Relaxed point defects in Zr2SeO3 (P21)

Each is one defect in a periodic cell, named by the atoms that it adds and removes. Nearby atoms may have rearranged, and its site needn't be the most stable one. Unless it was free, the lattice is the bulk crystal's, which may come from another functional.

N in place of one O atom (NO35Se12Zr24, charge +3), loosely relaxed in r2SCAN:
72
Lattice="6.4013 5.9329 -5.4089 6.4013 -5.9329 -5.4089 -10.4791 0 -5.3665" pbc="T T T"
O 0.445 0.65 -13.464
O 3.309 0.61 -13.274
Zr -0.731 2.215 -12.705
Zr 7.512 0.068 -12.026
Zr 1.849 0.261 -11.887
Se -0.414 -1.183 -11.296
O 1.024 1.929 -11.193
Se 4.977 -0.833 -11.095
N 7.258 1.733 -10.926
Se 4.254 1.375 -10.557
Se -2.129 -4.159 -10.371
O -3.282 -1.058 -10.369
O 7.899 -1.114 -10.319
Se -2.014 1.788 -10.303
O -3.322 4.856 -10.336
O 2.281 -0.931 -10.169
Zr -4.41 -2.664 -9.783
Zr 1.277 -2.642 -9.772
Zr -4.389 3.263 -9.687
Zr 1.146 3.305 -9.671
Zr 6.914 -2.681 -9.631
Zr -1.789 -0.72 -8.893
Zr -1.839 5.183 -8.854
Zr 9.461 -0.767 -8.796
Zr 3.769 -0.842 -8.594
O -5.967 -2.419 -8.462
O -0.345 -2.343 -8.547
O 5.282 -2.414 -8.432
O 5.268 3.494 -8.395
O -5.963 3.561 -8.427
O 2.659 3.402 -8.268
O -0.329 3.697 -8.3
O -3.072 -2.314 -8.174
O 2.57 -2.469 -8.088
O 8.223 -2.357 -8.069
O -5.923 0.596 -8.053
O -3.02 3.61 -8.076
O -0.357 -5.306 -8.025
O -0.331 0.617 -8.034
O 5.264 0.587 -7.973
O 2.659 -5.453 -7.883
O -3.011 0.575 -7.764
O 8.258 0.653 -7.769
Zr -1.623 -3.671 -7.658
O 2.578 0.619 -7.682
Zr 4.084 -3.844 -7.475
Zr -1.59 2.166 -7.416
Zr -7.154 2.184 -7.337
Zr 4.078 2.165 -7.245
Zr 6.687 0.31 -6.465
Zr -4.574 0.286 -6.447
Zr 0.998 0.364 -6.39
O 5.496 -4.09 -5.882
Se -1.229 -1.383 -5.885
O -0.05 2.099 -5.913
Se -6.854 -1.203 -5.815
Se 4.375 -1.201 -5.836
O -5.654 1.901 -5.848
O 5.623 1.892 -5.793
Se 4.348 4.696 -5.847
Se 2.738 -4.216 -5.095
Se -2.838 1.812 -5.009
O -4.078 -1.093 -4.927
O 1.504 -0.989 -4.858
Se 2.718 1.757 -4.88
Zr 0.491 -2.644 -4.207
Zr -2.512 -0.868 -3.489
Zr 3.081 -0.754 -3.422
O 1.884 -2.381 -2.685
O -1.05 0.525 -2.744
O 1.86 0.57 -2.302
Zr 0.238 0.262 -1.077

N in place of one O atom (NO35Se12Zr24, atomic moments summing to 0.7 μB), loosely relaxed in r2SCAN:
72
Lattice="6.4013 5.9329 -5.4089 6.4013 -5.9329 -5.4089 -10.4791 0 -5.3665" pbc="T T T"
O 0.472 0.598 -13.461
O 3.389 0.548 -13.134
Zr -0.767 2.188 -12.755
Zr 1.833 0.297 -11.833
Zr 7.443 0.293 -11.846
O 0.752 1.918 -11.27
O 6.372 1.895 -11.255
Se -0.418 -1.224 -11.224
Se 5.195 -1.22 -11.228
Se -2.051 -4.135 -10.285
O -3.28 -1.054 -10.302
O 7.976 -1.054 -10.314
O 2.361 -1.038 -10.286
Se -2.098 1.764 -10.339
Se 3.522 1.761 -10.335
O -3.278 4.898 -10.289
Zr -4.357 -2.655 -9.696
Zr 1.314 -2.675 -9.733
Zr 6.911 -2.676 -9.735
Zr -4.346 3.27 -9.721
Zr 1.266 3.258 -9.727
Zr -1.769 -0.762 -8.803
Zr 3.884 -0.778 -8.806
Zr 9.497 -0.78 -8.829
Zr -1.759 5.15 -8.791
O 5.301 3.558 -8.491
O -5.963 -2.383 -8.432
N -0.335 -2.361 -8.427
O 5.333 -2.391 -8.442
O -5.929 3.545 -8.435
O -0.313 3.546 -8.438
O -0.301 -5.359 -8.051
O -3.066 -2.352 -8.067
O 2.647 -2.371 -8.093
O 8.263 -2.37 -8.115
O -5.915 0.599 -8.057
O -0.287 0.644 -8.079
O 5.342 0.609 -8.09
O -3.004 3.563 -8.092
O 2.614 3.568 -8.095
O 2.646 -5.367 -7.712
O -2.99 0.606 -7.703
O 2.655 0.578 -7.73
O 8.269 0.567 -7.745
Zr -1.566 -3.746 -7.356
Zr 4.102 -3.743 -7.365
Zr 4.092 2.191 -7.379
Zr -7.139 2.194 -7.343
Zr -1.534 2.193 -7.349
Zr 1.067 0.309 -6.461
Zr 6.685 0.299 -6.462
Zr -4.558 0.288 -6.432
O 5.635 -4.016 -5.871
Se -1.174 -1.235 -5.918
O -5.615 1.912 -5.864
O -0.008 1.913 -5.861
O 5.613 1.924 -5.895
Se 4.429 4.724 -5.854
Se -6.825 -1.203 -5.81
Se 4.416 -1.203 -5.84
Se 2.763 -4.173 -4.944
O -4.035 -1.068 -4.896
O 1.553 -1.035 -4.894
Se -2.839 1.725 -4.912
Se 2.769 1.757 -4.946
Zr 0.507 -2.67 -4.335
Zr -2.555 -0.776 -3.388
Zr 3.087 -0.773 -3.411
O 1.833 -2.363 -2.704
O -1.058 0.593 -2.667
O 1.878 0.59 -2.305
Zr 0.282 0.302 -1.048

N in place of one O atom (NO35Se12Zr24, charge +2, atomic moments summing to 0.7 μB), loosely relaxed in r2SCAN:
72
Lattice="6.4013 5.9329 -5.4089 6.4013 -5.9329 -5.4089 -10.4791 0 -5.3665" pbc="T T T"
O 0.46 0.631 -13.46
O 6.073 0.55 -13.431
O 3.404 0.57 -13.111
Zr -0.801 2.204 -12.733
Zr 7.465 0.276 -11.864
Zr 1.814 0.341 -11.831
O 6.386 1.881 -11.259
O 0.749 1.972 -11.284
Se 5.196 -1.228 -11.22
Se -0.404 -1.117 -11.204
O 2.368 -1.051 -10.333
O 7.975 -1.058 -10.336
O -3.342 -1.044 -10.265
Se 3.505 1.743 -10.284
Se -2.107 1.768 -10.322
Se -1.8 -3.817 -10.164
O -3.293 5.018 -10.234
Zr 1.412 -2.73 -9.814
Zr 6.914 -2.677 -9.739
Zr -4.33 3.313 -9.739
Zr 1.248 3.273 -9.725
Zr -4.397 -2.669 -9.648
N -0.663 -2.813 -9.031
Zr 9.486 -0.739 -8.871
Zr -1.86 -0.778 -8.797
Zr 3.879 -0.771 -8.803
Zr -1.751 5.104 -8.73
O -5.912 3.606 -8.46
O 5.293 3.559 -8.498
O -6.006 -2.355 -8.405
O 5.319 -2.411 -8.446
O -0.312 3.516 -8.419
O 2.593 -2.42 -8.127
O 8.288 -2.328 -8.12
O -0.303 0.539 -8.087
O -5.913 0.581 -8.086
O 5.328 0.604 -8.081
O -3.002 3.541 -8.089
O 2.598 3.576 -8.105
O -3.13 -2.368 -8.027
O 2.651 -5.359 -7.738
O -3.004 0.579 -7.725
O 2.649 0.563 -7.714
O 8.264 0.571 -7.736
Zr 4.107 -3.747 -7.378
Zr -7.087 2.232 -7.425
Zr -1.523 2.152 -7.369
Zr 4.079 2.198 -7.366
Zr -1.605 -3.818 -7.257
Zr -4.571 0.262 -6.464
Zr 6.659 0.3 -6.46
Zr 1.06 0.29 -6.445
Se -1.163 -1.305 -5.976
O -5.555 1.956 -5.973
Se 4.397 -1.259 -5.858
O -0.004 1.9 -5.881
O 5.607 1.929 -5.887
Se 4.402 4.693 -5.892
O 5.867 -4.083 -5.841
Se -6.863 -1.14 -5.761
Se 2.801 -4.17 -4.96
O -4.04 -1.079 -4.928
O 1.523 -1.022 -4.852
Se -2.818 1.693 -4.942
Se 2.764 1.748 -4.918
Zr 0.498 -2.681 -4.325
Zr -2.577 -0.797 -3.433
Zr 3.07 -0.763 -3.397
O 1.8 -2.344 -2.672
O -1.082 0.584 -2.701
O 1.901 0.642 -2.204
Zr 0.221 0.189 -1.161

N in place of one O atom (NO71Se24Zr48, charge -1), loosely relaxed in r2SCAN:
144
Lattice="-12.028 0 5.423 4.8523 -11.8658 5.3806 4.8523 11.8658 5.3806" pbc="T T T"
O 1.066 -2.381 2.684
O -1.842 0.594 2.711
O 1.067 3.588 2.684
O 1.088 -5.366 3.055
O -4.539 0.568 3.069
O 1.098 0.554 3.071
Zr 2.538 -3.753 3.413
Zr -3.089 2.184 3.417
Zr 2.604 2.168 3.453
Zr -0.493 -5.64 4.339
Zr -0.489 0.299 4.342
Zr -0.49 6.226 4.34
Zr -6.122 0.295 4.356
O 4.057 -9.946 4.905
O -1.567 -4.017 4.911
O 4.061 -4.022 4.9
Se 2.863 -1.233 4.936
O -7.194 1.915 4.928
O -1.57 1.924 4.896
N 4.043 1.89 4.925
Se 2.864 4.755 4.944
O 4.063 7.852 4.901
Se 2.875 -7.137 4.95
Se -8.383 -1.212 4.964
Se -2.757 -1.206 4.954
Se -2.756 4.729 4.95
Se 1.206 -4.181 5.842
Se -4.415 1.763 5.841
Se 1.206 7.692 5.842
O 0.02 -6.986 5.879
Se -4.418 -4.17 5.856
O -11.235 -1.052 5.909
O 0.014 -1.057 5.882
O -5.609 -1.041 5.903
Se -10.049 1.76 5.866
Se 1.177 1.751 5.86
O -5.606 4.889 5.895
O 0.013 4.885 5.886
Zr 4.588 -8.601 6.45
Zr 4.577 -2.674 6.445
Zr 4.556 3.235 6.399
Zr 4.576 9.194 6.44
Zr -1.055 -8.605 6.451
Zr -6.68 -2.666 6.469
Zr -1.057 -2.675 6.456
Zr -6.678 3.265 6.467
Zr -1.058 3.259 6.454
Zr -1.051 9.191 6.453
Zr -4.082 -6.711 7.388
Zr 1.542 -6.716 7.368
Zr -9.713 -0.781 7.399
Zr -4.093 -0.758 7.395
Zr 1.54 -0.782 7.364
Zr 1.54 5.147 7.368
Zr -4.082 5.152 7.382
Zr 1.542 11.084 7.368
O -2.636 -8.328 7.736
O 2.984 -8.327 7.719
O -8.268 -2.411 7.743
O -2.636 -2.387 7.738
O 2.985 -2.396 7.725
O -2.639 3.545 7.732
O 2.967 3.538 7.716
O -8.26 3.552 7.735
O -2.636 9.469 7.734
O 2.987 9.468 7.72
O -5.325 -8.3 8.094
O 0.292 -8.301 8.078
O -8.248 -5.339 8.124
O -2.615 -5.328 8.108
O 3.009 -5.336 8.096
O -5.331 -2.363 8.092
O 0.296 -2.372 8.08
O 5.924 -2.376 8.079
O -8.232 0.562 8.082
O -2.609 0.608 8.106
O 3.004 0.588 8.102
O -5.324 3.572 8.088
O 0.285 3.569 8.088
O 5.944 3.567 8.068
O -8.243 6.534 8.122
O -2.613 6.534 8.11
O 3.007 6.53 8.098
O 0.295 9.496 8.08
O 5.94 -5.35 8.436
O 5.943 0.571 8.449
O -5.307 -5.354 8.466
O 0.315 -5.36 8.454
O -5.283 0.608 8.463
O 0.316 0.56 8.463
O -5.303 6.507 8.468
O 0.317 6.508 8.459
Zr -3.866 -9.682 8.825
Zr 7.394 -3.75 8.795
Zr -3.861 -3.736 8.82
Zr 1.765 -3.749 8.806
Zr -3.864 2.19 8.836
Zr 1.761 2.186 8.795
Zr 7.394 2.192 8.785
Zr -3.86 8.119 8.823
Zr 1.765 8.117 8.807
Zr -6.897 -5.638 9.745
Zr -1.269 -5.636 9.735
Zr -1.271 0.291 9.733
Zr 4.356 0.296 9.722
Zr -1.265 6.228 9.738
Zr -6.93 0.312 9.764
Zr -6.893 6.225 9.75
Se -3.525 -7.135 10.344
O -2.34 -4.015 10.307
O 3.286 -4.019 10.293
Se 2.099 -1.213 10.339
Se 7.724 -1.207 10.323
O -2.317 1.925 10.3
O 3.285 1.92 10.287
Se -3.515 4.73 10.349
Se 2.097 4.728 10.338
O -2.338 7.85 10.31
Se -3.534 -1.208 10.35
Se -5.192 -4.171 11.247
Se 0.433 -4.172 11.235
Se 0.44 1.753 11.239
Se 6.059 1.757 11.22
Se -5.192 7.692 11.248
O -6.375 -6.981 11.282
O -6.393 -1.05 11.331
O -0.755 -1.051 11.28
O 4.872 -1.052 11.262
Se -5.146 1.75 11.273
O -6.361 4.876 11.262
O -0.749 4.886 11.282
Zr -1.833 -2.667 11.847
Zr -1.825 3.264 11.85
Zr -4.863 -6.721 12.781
Zr -4.864 -0.776 12.782
Zr 0.767 -0.783 12.767
Zr -4.869 5.141 12.766
O -3.412 -2.396 13.132
O -3.393 3.554 13.145
O -0.479 -2.373 13.472
O -3.382 0.592 13.515
O 2.235 0.597 13.49
O -0.456 0.57 13.847
Zr -2.041 0.306 15.138

N in place of one O atom (NO71Se24Zr48, charge +1), relaxed in r2SCAN:
144
Lattice="-12.028 0 5.423 4.8523 -11.8658 5.3806 4.8523 11.8658 5.3806" pbc="T T T"
O 1.069 3.553 2.64
O 1.071 -2.36 2.664
O -1.836 0.6 2.698
O -4.532 0.578 3.049
O 1.074 0.58 3.009
O 1.101 -5.349 3.061
Zr 2.492 2.221 3.316
Zr 2.545 -3.737 3.411
Zr -3.068 2.19 3.401
Zr -0.494 -5.63 4.335
Zr -6.124 0.299 4.317
Zr -0.472 0.288 4.317
Zr -0.494 6.236 4.324
O 4.065 -9.968 4.875
Se 2.883 -7.144 4.907
O -1.564 -4.01 4.901
O 4.064 -4.034 4.895
Se 2.863 -1.253 4.939
Se -2.735 -1.212 4.912
O -7.19 1.918 4.906
O -1.511 1.912 4.901
Se 2.92 4.617 4.902
Se -2.734 4.721 4.927
O 4.063 7.814 4.901
Se -8.389 -1.195 4.957
Se -4.424 -4.157 5.844
Se 1.211 -4.175 5.834
O -5.597 -1.053 5.842
Se -10.046 1.745 5.846
Se 1.353 1.739 5.782
Se -4.396 1.767 5.803
O 0.051 4.87 5.841
Se 1.214 7.674 5.83
O 0.029 -6.981 5.864
O -11.243 -1.057 5.881
O 0.019 -1.032 5.882
O -5.595 4.896 5.856
Zr 4.566 -8.607 6.398
Zr -6.684 -2.658 6.437
Zr -1.045 -2.666 6.441
Zr -6.662 3.275 6.427
Zr -1.02 3.262 6.422
Zr -1.057 9.197 6.445
Zr 4.573 9.183 6.419
Zr -1.054 -8.592 6.451
Zr 4.554 -2.72 6.466
Zr 4.552 3.304 6.572
Zr -4.058 -0.78 7.312
Zr -4.077 5.18 7.348
Zr 1.54 11.087 7.349
Zr -4.095 -6.701 7.371
Zr 1.548 -6.702 7.35
Zr -9.733 -0.787 7.373
Zr 1.537 -0.77 7.374
Zr 1.529 5.167 7.361
O -2.65 -8.328 7.72
O 3.002 -8.318 7.694
O -2.638 -2.384 7.715
O 2.982 -2.378 7.741
O -8.262 3.53 7.702
O -2.616 3.558 7.691
O -2.642 9.488 7.725
O 2.99 9.471 7.694
O -8.247 -2.353 7.756
O 2.942 3.583 7.784
O -5.319 3.582 8.045
O -5.353 -8.293 8.08
O 0.311 -8.298 8.061
O -8.231 -5.323 8.105
O -2.624 -5.318 8.092
O 3.021 -5.315 8.074
O 0.292 -2.362 8.073
O 5.912 -2.408 8.09
O -5.348 -2.322 8.083
O -2.595 0.597 8.066
O 2.981 0.62 8.121
O 0.284 3.564 8.056
O 5.929 3.571 8.106
O -8.234 6.511 8.121
O 3.013 6.532 8.084
O -2.615 6.55 8.088
O 0.3 9.499 8.06
O -8.279 0.625 8.19
O 0.324 -5.358 8.441
O 5.961 -5.393 8.436
O -5.278 0.573 8.354
O 0.293 0.599 8.43
O 5.921 0.589 8.404
O 0.315 6.509 8.443
O -5.309 -5.335 8.452
O -5.307 6.513 8.452
Zr -3.844 2.198 8.713
Zr -3.87 -9.67 8.804
Zr 7.4 -3.774 8.795
Zr -3.868 -3.727 8.806
Zr 1.76 -3.739 8.804
Zr 1.735 2.194 8.831
Zr 7.376 2.17 8.817
Zr -3.867 8.132 8.807
Zr 1.769 8.123 8.792
Zr -6.831 0.022 9.599
Zr -6.883 -5.638 9.734
Zr -1.273 -5.622 9.708
Zr -1.299 0.3 9.723
Zr 4.342 0.306 9.718
Zr -6.872 6.205 9.749
Zr -1.275 6.24 9.723
Se -3.523 -7.138 10.317
O -2.345 -4.001 10.286
O 3.285 -4.011 10.286
Se -3.554 -1.204 10.342
Se 2.085 -1.197 10.333
Se 7.719 -1.216 10.293
O -2.457 1.88 10.332
O 3.268 1.921 10.312
Se -3.533 4.732 10.321
Se 2.087 4.743 10.347
O -2.345 7.862 10.288
N -7.202 1.718 10.668
Se -5.294 1.76 11.08
Se 0.428 -4.165 11.224
O 4.869 -1.053 11.242
Se 0.39 1.772 11.214
Se 6.059 1.755 11.212
Se -5.183 7.701 11.241
O -6.372 -6.994 11.26
Se -5.187 -4.193 11.25
O -6.376 -1.131 11.305
O -0.77 -1.047 11.252
O -6.381 4.907 11.336
O -0.769 4.897 11.268
Zr -1.838 -2.667 11.835
Zr -1.842 3.271 11.825
Zr -4.842 -6.699 12.732
Zr 0.756 -0.778 12.742
Zr -4.886 -0.825 12.798
Zr -4.845 5.172 12.777
O -3.417 -2.409 13.128
O -3.468 3.48 13.064
O -0.487 -2.355 13.46
O -3.436 0.606 13.459
O 2.219 0.609 13.465
O -0.473 0.581 13.824
Zr -2.049 0.278 15.094
